Relaxed structures: Pm-3m HfIr3(111) on Pm-3m ZrIr3(111)

1 cell of HfIr3(111) on 1 of ZrIr3(111), with [01-1] along [10-1]; the film is strained by +0.4% and +0.4% in the plane and +0.0% along its normal. The learned potential PET-MAD placed the film on the substrate, for up to three pairs of terminations. DFT then relaxed up to 6 Å on each side of the interface, with the rest of the substrate held and the rest of the film rigid, and the same atoms of each slab alone.

The interface (6 Hf, 36 Ir and 6 Zr atoms), relaxed in r2SCAN+rVV10:
48
Lattice="5.5759 0 0 -2.7879 4.8288 0 0 0 38.4" pbc="T T F"
Ir 0.003 1.609 6.769
Zr 2.792 1.608 6.765
Ir -1.395 4.023 6.768
Ir 1.392 4.019 6.769
Ir 1.399 0.811 8.98
Ir 4.178 0.807 8.98
Zr -0.005 3.222 8.964
Ir 2.787 3.213 8.979
Zr 0 0 11.261
Ir 2.788 0 11.261
Ir -1.394 2.414 11.261
Ir 1.394 2.414 11.261
Ir 0 1.609 13.533
Zr 2.787 1.61 13.537
Ir -1.397 4.026 13.537
Ir 1.394 4.024 13.533
Ir 1.396 0.802 15.813
Ir 4.182 0.804 15.811
Zr 0.004 3.216 15.809
Ir 2.791 3.217 15.813
Ir 2.791 0.001 18.087
Ir 1.397 2.412 18.089
Ir 4.182 2.41 18.087
Zr -2.785 4.826 18.087
Ir 0.006 1.609 20.361
Hf 2.793 1.606 20.353
Ir -1.383 4.017 20.36
Ir 1.396 4.018 20.361
Ir 1.402 0.8 22.618
Ir 4.19 0.799 22.621
Hf 0.006 3.214 22.631
Ir 2.795 3.213 22.618
Ir -1.383 2.405 24.89
Ir 1.409 2.405 24.887
Hf -2.775 4.82 24.883
Ir 0.013 4.822 24.89
Ir 0.018 1.599 27.152
Hf 2.806 1.598 27.152
Ir -1.375 4.011 27.152
Ir 1.412 4.012 27.151
Ir 1.41 0.791 29.42
Ir 4.204 0.79 29.421
Hf 0.015 3.204 29.434
Ir 2.805 3.212 29.419
Ir -1.369 2.404 31.631
Ir 1.416 2.4 31.63
Hf -2.77 4.815 31.603
Ir 0.02 4.811 31.631

The strained slab of Pm-3m HfIr3(111) alone (6 Hf and 18 Ir atoms), relaxed in r2SCAN+rVV10:
24
Lattice="5.5759 0 0 -2.7879 4.8288 0 0 0 25.6" pbc="T T F"
Ir -0.009 1.641 7.214
Hf 2.782 1.611 7.162
Ir -1.409 4.031 7.221
Ir 1.36 4.013 7.213
Ir 1.404 0.823 9.395
Ir 4.154 0.819 9.392
Hf -0.012 3.224 9.422
Ir 2.775 3.199 9.395
Ir 2.783 0.005 11.668
Hf 5.571 0.001 11.672
Ir 1.391 2.414 11.667
Ir 4.173 2.413 11.668
Ir -0.001 1.61 13.934
Hf 2.787 1.608 13.935
Ir -1.394 4.022 13.934
Ir 1.393 4.023 13.934
Ir 1.391 0.801 16.202
Ir 4.184 0.8 16.203
Hf -0.005 3.215 16.217
Ir 2.786 3.223 16.202
Ir -1.388 2.414 18.414
Ir 1.396 2.411 18.413
Ir 0.001 4.822 18.414
Hf 2.786 4.826 18.386
